Relaxed surfaces of BaHf15O31 (P1)

Miller indices refer to the conventional cell with roughly a = 6.9 Å, b = 7.9 Å, c = 10.3 Å, alpha = 89.9°, beta = 89.2°, gamma = 87.4°. A slab's termination, or an adsorbate's site, needn't be the most stable one. Unless it was free, the lattice is the bulk crystal's, which may come from another functional.

A (011) slab (2 Ba, 30 Hf and 62 O atoms), relaxed in r2SCAN with the first 41 atoms held:
94
Lattice="6.9232 0 0 0.2286 12.9941 0 0 0 27.5973" pbc="T T F"
O 1.916 4.108 11.377
Ba 0.695 9.619 11.668
Hf 2.204 6.273 11.84
Hf 5.779 12.8 11.86
Hf 0.389 2.745 12.036
Hf 4.05 3.414 12.115
O 5.968 4.31 12.129
O 5.402 1.845 12.154
Hf 4.034 9.242 12.18
O 2.773 10.879 12.151
Hf 5.795 6.338 12.472
O 2.357 8.117 12.469
Hf 2.436 12.774 12.466
O 2.481 2.067 12.757
O 3.769 5.351 12.939
O 5.879 8.439 12.954
O 0.384 12.018 13.046
O 0.814 5.938 13.357
O 4.424 12.656 13.409
O 0.318 2.483 14.204
O 3.905 9.267 14.189
O 4.216 3.233 14.369
O 1.954 0.124 14.608
O 5.552 6.494 14.61
O 0.911 9.685 14.621
Hf 2.33 2.256 14.729
Hf 5.87 8.799 14.973
Hf 3.983 5.242 15.243
Hf 0.69 11.686 15.174
O 2.065 4.175 15.349
O 2.631 6.735 15.281
O 5.708 10.824 15.275
Hf 0.671 5.775 15.366
Hf 4.303 12.297 15.421
O 6.074 0.366 15.524
Hf 5.597 2.324 15.517
Hf 2.496 8.759 15.562
O 6.123 4.382 15.969
O 2.761 10.995 16.003
O 3.675 1.325 16.068
O 0.414 7.713 16.158
O 3.609 4.123 7.751
O 4.177 11.417 8.033
O 2.122 8.282 8.07
O 5.381 1.74 8.227
O 0.554 4.932 8.219
Hf 2.344 10.348 8.448
O 1.965 12.515 8.484
Hf 5.375 3.884 8.601
O 5.322 6.037 8.73
O 5.762 8.496 8.724
O 2.262 1.929 8.795
Hf 3.695 0.433 8.876
Hf 0.358 6.849 8.889
Hf 3.937 7.464 9.148
Hf 0.33 0.992 9.155
Hf 2.174 3.96 9.167
O 0.571 10.396 9.155
Hf 5.5 10.522 9.285
O 5.963 12.615 9.618
O 2.392 6.155 9.654
O 0.123 2.946 9.828
O 3.55 9.527 9.812
O 4.158 3.694 10.143
O 3.517 0.198 10.796
O 0.252 6.827 10.862
O 4.351 7.282 11.102
O 0.661 0.747 11.165
O 5.34 10.718 11.258
O 4.498 8.389 16.472
O 3.913 5 17.156
O 0.508 11.449 17.2
O 1.068 5.622 17.42
O 4.737 12.17 17.372
O 5.666 2.411 17.587
O 2.215 8.952 17.596
Hf 0.794 7.516 18.218
Hf 4.1 1.035 18.263
Hf 5.885 4.585 18.326
Hf 2.317 11.093 18.299
Hf 4.321 8.193 18.442
O 2.784 2.621 18.486
O 5.796 6.645 18.565
O 6.311 9.052 18.59
O 2.428 0.004 18.71
Hf 2.606 4.614 18.72
Hf 6.041 11.168 18.72
O 2.655 6.922 19.09
O 4.073 10.144 19.074
O 0.621 4.113 19.41
O 5.375 0.116 19.533
O 4.421 4.432 19.617
Ba 0.65 1.507 19.689
O 0.907 11.09 19.667

A (01-1) slab (2 Ba, 30 Hf and 62 O atoms), relaxed in r2SCAN with the first 41 atoms held:
94
Lattice="6.9232 0 0 -0.4833 13.023 0 0 0 27.9311" pbc="T T F"
O 3.285 0.984 11.626
O 1.922 4.314 11.596
O 6.468 7.435 11.817
Hf -0.149 5.295 12.049
Hf 3.016 11.753 12.118
Hf 1.721 2.284 12.231
O 0.331 0.732 12.301
Hf 4.94 8.784 12.265
Hf 1.596 8.192 12.397
O 2.966 9.782 12.41
Hf 5.312 1.691 12.457
O 6.725 3.234 12.511
O 3.585 7.251 12.527
Hf 3.463 5.214 12.703
Hf -0.295 11.772 12.665
O 3.857 3.139 13.04
O 0.052 9.588 13.053
O 4.586 12.689 13.162
O 1.344 6.212 13.285
O 1.665 12.103 13.57
O 5.464 5.39 13.756
O 1.873 2.155 14.175
O 4.791 9.029 14.311
O 5.395 1.77 14.612
O 1.87 8.505 14.682
O 6.371 11.511 14.742
O 3.065 5.114 14.824
Hf -0.222 9.377 15.149
Hf 3.55 2.726 15.187
Ba 0.212 3.318 15.418
Hf 1.719 6.649 15.376
O 6.631 7.214 15.458
O 3.52 11.408 15.519
Hf 4.903 12.937 15.483
Hf 4.987 5.905 15.645
Hf 1.529 12.357 15.597
O 3.422 0.793 15.732
Hf 3.439 9.473 15.816
O 0.428 0.483 16.247
O 3.606 7.25 16.225
O 1.305 10.366 16.294
O 2.152 7.507 7.555
O 5.14 0.522 8.258
O -0.104 3.272 8.299
O 4.985 6.308 8.273
O 2.916 10.206 8.445
O 1.707 0.215 8.559
Ba -0.011 7.863 8.614
O 6.497 10.667 8.638
O 3.572 3.101 8.839
Hf 6.806 1.406 8.888
Hf 3.272 7.416 9.014
Hf 1.411 11.333 9.132
Hf 5.01 4.631 9.225
Hf 4.641 10.645 9.408
Hf 3.625 1.158 9.497
Hf 1.629 4.066 9.467
O 2.988 5.476 9.466
O 0.055 5.231 9.95
O 4.657 8.752 9.993
O 1.47 2.16 10.114
O 3.316 12.104 10.058
O 5.475 1.803 10.388
O 1.884 7.983 10.436
O 1.062 11.421 11.083
O 4.849 4.957 11.204
O 5.147 10.835 11.441
O 4.881 3.946 16.348
O 2.334 3.168 16.75
O 5.36 9.711 16.708
O 1.417 6.443 17.379
O 5.217 0.066 17.473
O 5.648 5.955 17.558
O 1.835 12.424 17.748
O 3.089 9.144 17.847
O 0.08 2.816 18.218
Hf 1.614 10.539 18.427
Hf 0.204 0.454 18.481
Hf 5.382 4.073 18.511
Hf 3.21 6.943 18.55
Hf 2.173 3.193 18.652
O 0.202 9.029 18.731
Hf 5.16 9.87 18.692
O 4.096 2.454 18.79
O 3.39 4.923 18.892
Hf 0.008 6.918 18.94
O -0.307 11.422 18.863
Hf 3.968 0.333 18.996
O 4.936 7.905 19.303
O 1.946 1.283 19.387
O 3.468 11.175 19.361
O 6.49 5.146 19.785
O 1.829 7.177 19.827
O 5.72 0.564 19.877

A (10-1) slab (2 Ba, 30 Hf and 62 O atoms), relaxed in r2SCAN with the first 40 atoms held:
94
Lattice="7.9239 0 0 0.3404 12.4962 0 0 0 26.5862" pbc="T T F"
O 5.351 6.771 11.174
O 1.287 0.571 11.322
O 2.611 9.65 11.319
O 6.36 3.427 11.428
Hf 0.373 2.394 11.656
Hf 4.387 8.534 11.653
Hf 3.011 11.756 11.733
Hf 6.845 5.477 11.767
Hf 2.402 5.071 11.944
Hf 0.958 8.262 11.936
Hf 4.811 2.055 11.972
Hf 6.315 11.252 12.045
O 6.533 0.784 12.262
O 2.75 7.197 12.253
O 7.959 10.113 12.412
O 0.583 4.345 12.55
O 3.864 3.766 12.56
O 4.642 10.514 12.823
O 7.392 7.266 12.87
O 3.437 0.914 12.973
O 2.114 11.505 13.613
O 0.606 1.72 13.713
O 6.011 5.258 13.674
O 4.76 8.162 13.737
O 5.628 2.517 14.036
O 1.561 8.68 13.993
O 2.75 5.413 14.073
O 6.707 11.485 14.151
Hf 6.788 0.93 14.477
Hf 4.393 4.21 14.536
Hf 0.685 10.425 14.488
Hf 3.006 7.38 14.637
Hf 2.356 0.833 14.728
Hf 6.455 7.092 14.723
Hf 5.021 10.185 14.929
Ba 0.357 3.913 14.965
O 2.892 2.791 15.215
O 6.837 9.122 15.214
O 8.079 6.243 15.399
O 4.16 12.018 15.363
O 5.77 1.489 8.07
O 1.796 7.731 8.069
Ba 0.452 0.396 8.193
O 2.765 1.684 8.176
O 4.566 4.449 8.198
O 1.265 4.79 8.231
O 0.523 10.331 8.216
O 6.532 7.56 8.321
O 5.676 11.167 8.33
Hf 4.248 0.365 8.849
Hf 0.478 6.515 8.848
Hf 6.721 9.551 8.848
Hf 2.742 3.627 8.928
Hf 2.169 9.433 9.141
Hf 6.046 3.17 9.171
Hf 4.85 6.337 9.218
O 2.964 11.383 9.293
O 6.62 5.237 9.587
O 3.97 8.238 9.555
O 7.768 2.314 9.67
O 4.396 2.392 10.033
O 0.439 8.682 10.048
O 3.309 5.389 10.136
O 5.928 9.71 10.744
O 1.972 3.321 10.794
O 0.734 6.283 10.878
O 4.876 12.441 10.88
O 0.839 12.468 15.633
O 4.725 6.208 15.673
O 3.642 9.108 15.836
O 5.983 1.128 16.356
O 4.948 3.682 16.467
O 2.25 7.132 16.516
O 1.073 10.025 16.479
O 2.518 1.071 17.027
O 5.662 10.643 16.96
O 6.641 7.38 17.246
O 1.612 4.441 17.252
Hf 4.567 12.359 17.346
Hf 3.119 3.156 17.372
Hf 0.547 6.257 17.369
Hf 7.334 9.412 17.428
Hf 1.173 12.196 17.646
Hf 5.055 5.923 17.691
Hf 2.755 8.791 17.651
Hf 6.25 2.549 17.797
O 6.86 4.793 17.897
O 3.019 11.14 18.056
O 7.884 1.485 18.2
O 4.133 7.628 18.402
O 0.907 8.128 18.373
O 4.619 1.648 18.469
O 4.004 4.505 18.606
O 7.835 10.995 18.56

A (-112) slab (3 Ba, 45 Hf and 93 O atoms), relaxed in r2SCAN with the first 47 atoms held:
141
Lattice="10.7539 0 0 -1.2779 14.5613 0 0 0 25.3457" pbc="T T F"
O 9 1.524 11.537
O 0.224 8.891 11.519
O 8.319 8.925 11.513
O 6.377 1.449 11.567
O 0.801 1.467 11.576
O 3.44 1.463 11.634
O 2.901 8.906 11.591
O 5.624 8.888 11.628
O 7.432 13.202 11.644
O 8.198 5.682 11.74
Hf -0.211 3.366 11.764
O 2.773 5.751 11.771
Hf -0.931 10.636 11.773
O 2.021 13.076 11.768
Hf 4.335 7.232 11.948
Hf 4.467 10.644 11.92
Hf 3.721 14.488 11.94
O 5.63 5.771 12.015
Hf 9.777 7.142 12.004
O -0.714 12.724 12.084
Ba 4.709 3.586 12.2
O -0.004 5.345 12.22
O 4.703 12.686 12.173
Hf 9 14.467 12.208
O 1.678 3.503 13.01
O 0.775 10.831 13.123
O 6.962 3.614 13.232
O 6.174 10.876 13.151
Hf 2.226 1.585 13.294
Hf 7.764 1.838 13.311
Hf 7.164 9.074 13.329
Hf 7.1 5.667 13.426
Hf 1.752 9.048 13.369
Hf 1.612 5.593 13.528
O 8.442 7.349 13.547
O 8.817 10.469 13.518
Hf 1 12.804 13.458
Hf 6.329 12.904 13.507
O 9.609 3.021 13.553
O 0.543 7.387 13.552
O 3.48 10.403 13.595
O 1.027 0.034 13.746
O 6.475 0.126 13.726
O 9.142 0.044 13.833
O 3.767 0.126 13.756
O 3.19 7.301 13.751
O 5.87 7.454 13.831
Ba -0.838 14.559 7.387
O 0.393 12.29 7.924
O 1.353 2.335 8.022
O 6.498 5.271 8.045
O 9.361 5.326 8.043
O 3.989 5.372 7.969
O 3.134 12.702 8.011
O 6.555 1.861 8.128
O 1.15 5.341 8.083
O 5.589 12.612 8.076
O 2.814 9.656 8.189
O 8.23 9.664 8.153
O 4.132 1.67 8.327
O 5.454 9.028 8.326
O 8.499 12.681 8.304
O 9.431 1.998 8.398
Hf -0.051 6.994 8.445
Hf 5.317 6.957 8.385
O 0.085 9.046 8.408
Hf 4.496 14.419 8.392
Hf 5.302 3.534 8.493
Hf -0.097 3.651 8.544
Hf 4.305 10.935 8.528
Hf 9.767 10.975 8.556
O 0.776 14.524 9.437
Hf 2.623 5.435 9.549
Hf 1.718 12.772 9.499
O 6.255 14.53 9.511
Hf 2.577 1.895 9.576
Hf 7.97 5.427 9.602
O 6.935 7.236 9.569
O 1.544 7.262 9.632
Hf 7.034 12.645 9.599
Hf 7.92 1.979 9.747
Hf 7.147 9.297 9.72
Hf 1.72 9.333 9.794
O 3.82 3.695 9.864
O 4.156 6.922 9.95
O 6.703 3.692 9.962
O 9.574 6.876 9.999
O 3.513 14.139 10.005
O 5.858 10.972 10.052
O 0.486 11.062 10.128
O 1.21 3.746 10.167
O 9.314 3.79 10.186
O 3.221 11.099 10.24
O 8.527 11.082 10.251
O 2.922 5.014 15.093
O 2.274 12.409 15.107
O 7.613 12.434 15.147
O 2.696 2.217 15.296
O 8.147 5.092 15.289
O 0.327 5.19 15.256
Hf 4.343 6.984 15.347
O 4.951 12.531 15.25
O -0.431 12.556 15.305
O 8.042 2.053 15.372
O 5.516 5.21 15.39
O 2.283 9.185 15.425
O 7.583 9.256 15.393
Hf 3.709 14.263 15.426
Hf 9.644 3.543 15.617
O -0.287 9.403 15.552
Hf 9.104 10.859 15.621
Hf 9.076 14.244 15.613
O -0.089 1.728 15.71
O 5.274 1.854 15.688
Hf 3.745 10.731 15.687
Ba 9.481 7.205 15.811
O 4.841 8.875 15.941
Hf 4.175 3.597 16.062
Hf 1.684 5.423 16.841
Hf 6.471 12.632 16.806
Hf 1.135 12.68 16.801
Hf 6.898 1.938 16.892
Hf 1.512 2.015 16.865
Hf 6.935 5.155 16.885
O 5.384 14.491 16.947
Hf 6.51 9.263 17.001
Hf 1.079 9.391 16.969
O 2.615 14.042 17.049
O 0.002 14.528 16.984
O 3.479 6.4 17.05
O 0.363 3.699 17.225
O 5.28 10.946 17.217
O 7.976 13.927 17.191
O 8.244 3.613 17.345
O 6.922 7.165 17.322
O 0.893 7.311 17.324
O 7.791 10.879 17.287
O 2.45 10.957 17.253
O -0.079 11.074 17.399
O 2.837 3.589 17.498
O 5.699 3.629 17.468

A (101) slab (4 Ba, 60 Hf and 124 O atoms), relaxed in r2SCAN with the first 74 atoms held:
188
Lattice="12.3589 0 0 0.361 15.8437 0 0 0 27.3565" pbc="T T F"
O 8.663 4.948 11.55
O 8.843 12.87 11.55
O 8.012 0.32 11.848
O 1.785 4.107 11.791
O 8.193 8.242 11.848
O 1.965 12.029 11.791
O 5.45 7.618 11.864
O 5.63 15.539 11.864
O 5.119 3.054 11.954
O 11.44 7.111 12.009
O 5.3 10.976 11.954
O 11.621 15.033 12.009
Hf 0.323 0.789 12.378
Hf 6.255 1.298 12.393
Hf 0.156 5.225 12.384
Hf 9.402 6.724 12.414
Hf 0.504 8.71 12.378
Hf 6.435 9.22 12.393
Hf 0.336 13.147 12.384
Hf 9.582 14.646 12.414
Hf 3.113 2.703 12.466
Hf 3.294 10.625 12.466
Hf 9.689 3.287 12.558
Hf 6.522 4.741 12.625
Hf 9.869 11.209 12.558
Hf 6.702 12.663 12.625
Hf 3.635 7.13 12.659
Hf 3.816 15.051 12.659
O 1.472 6.946 12.818
O 1.652 14.868 12.818
O 7.612 2.962 13.006
O 7.792 10.884 13.006
O 4.711 5.501 13.151
O 4.892 13.423 13.151
O 11.005 1.698 13.278
O 11.186 9.62 13.278
O 4.102 1.131 13.528
O 10.462 5.046 13.463
O 4.283 9.053 13.528
O 10.643 12.968 13.463
O 7.645 6.161 13.583
O 7.826 14.083 13.583
O 1.362 1.925 13.678
O 1.542 9.847 13.678
O 3.242 3.646 14.271
O 9.687 7.64 14.307
O 3.422 11.568 14.271
O 9.867 15.562 14.307
O 0.438 4.683 14.38
O 0.618 12.605 14.38
O 6.564 0.908 14.456
O 6.744 8.83 14.456
O 6.097 4.146 14.708
O 6.277 12.067 14.708
O 9.355 3.04 14.834
O 3.546 6.922 14.803
O 9.535 10.962 14.834
O 3.727 14.844 14.803
Hf 10.316 1.344 15.221
Hf 4.341 5.084 15.244
Hf 10.497 9.266 15.221
Hf 4.521 13.005 15.244
Hf 7.274 2.709 15.33
Ba 1.154 7.202 15.322
Hf 7.454 10.631 15.33
Ba 1.334 15.124 15.322
Hf 1.571 3.156 15.434
Hf 7.871 7.032 15.385
Hf 1.752 11.078 15.434
Hf 8.051 14.954 15.385
Hf 4.558 0.635 15.552
Hf 10.872 4.637 15.568
Hf 4.739 8.556 15.552
Hf 11.052 12.559 15.568
O 3.742 9.195 8.442
O 6.986 4 8.517
O 7.167 11.847 8.533
O 0.871 0.105 8.563
O 0.939 7.98 8.566
O 10.211 1.113 8.78
O 9.918 4.444 8.806
O 4.036 4.768 8.763
O 7.667 7.099 8.837
O 10.429 9.032 8.801
O 10.172 12.346 8.845
O 4.22 12.703 8.756
O 7.821 14.944 8.9
O 0.659 3.255 9.059
Ba 5.093 7.232 9.108
O 1.007 11.167 9.065
Ba 5.284 15.013 9.271
Hf 2.12 9.429 9.363
Hf 1.605 1.613 9.549
Hf 10.921 2.972 9.545
Hf 8.21 5.28 9.473
Hf 8.392 13.07 9.459
Hf 11.258 10.869 9.56
Hf 5.439 3.564 9.66
Hf 11.74 7.479 9.654
Hf 5.541 11.367 9.672
Hf 11.89 15.317 9.667
Hf 8.389 0.711 9.818
Hf 8.597 8.67 9.834
Hf 2.312 4.828 9.888
Hf 2.501 12.683 9.88
O 3.306 2.755 10.017
O 6.501 1.671 10.133
O 0.501 5.831 10.231
O 6.715 9.601 10.186
O 0.643 13.769 10.202
O 9.719 6.936 10.273
O 3.502 10.942 10.344
O 9.941 14.881 10.266
O 12.143 1.255 10.535
O 12.307 9.194 10.58
O 6.426 12.95 10.64
O 6.282 5.082 10.655
O 9.348 2.383 10.785
O 9.568 10.325 10.78
O 3.385 14.237 10.841
O 3.235 6.231 10.862
O 11.373 3.8 11.42
O 2.442 8.921 11.444
O 11.565 11.744 11.429
O 2.192 1.058 11.473
O 11.836 2.799 15.854
O 5.843 6.746 15.93
O 12.055 10.712 15.907
O 6.004 14.705 15.89
O 2.627 1.444 16.129
O 9.016 5.546 16.097
O 9.267 13.492 16.094
O 2.861 9.465 16.169
O 8.53 0.94 16.368
O 2.476 4.874 16.38
O 8.741 8.847 16.405
O 2.666 12.732 16.36
O 5.594 2.117 16.49
O 11.8 5.981 16.65
O 5.838 9.952 16.557
O 12.005 13.811 16.74
O 11.508 8.504 16.811
O 11.316 0.609 16.86
O 7.857 11.449 17.12
O 7.637 3.445 17.174
O 4.875 4.632 17.202
O 5.215 12.562 17.154
O 4.238 7.899 17.617
O 4.218 0.11 17.693
O 1.299 2.943 17.694
O 10.378 3.948 17.669
O 7.734 14.774 17.697
O 7.564 6.88 17.818
O 10.537 11.717 17.759
O 1.999 15.02 17.772
O 1.513 11.008 17.944
Hf 11.632 2.297 18.006
Hf 8.639 5.024 18.042
Hf 11.918 10.202 17.99
Hf 8.853 12.98 18.045
Hf 2.447 1.132 18.129
Hf 5.485 6.274 18.136
Hf 5.676 14.211 18.112
Hf 2.871 9.317 18.187
Hf 5.864 2.983 18.321
Hf 6.14 10.969 18.349
Hf 8.547 0.571 18.393
Hf 2.634 4.596 18.381
Hf 11.915 6.932 18.387
Hf 8.829 8.453 18.414
Hf 2.413 13.112 18.371
Hf 12.165 14.914 18.462
O 1.014 8.489 18.586
O 3.712 2.736 18.81
O 9.932 6.565 18.847
O 10.096 14.634 18.799
O 0.939 5.588 18.909
O 0.456 0.932 19.047
O 4.237 10.489 18.963
O 6.937 1.485 19.094
O 10.071 1.599 19.051
O 6.745 4.765 19.075
O 10.616 9.139 19.104
O 7.371 9.521 19.119
O 7.006 12.754 19.109
O 4.06 13.716 19.23
O 3.927 5.791 19.285
O 0.712 13.447 19.378
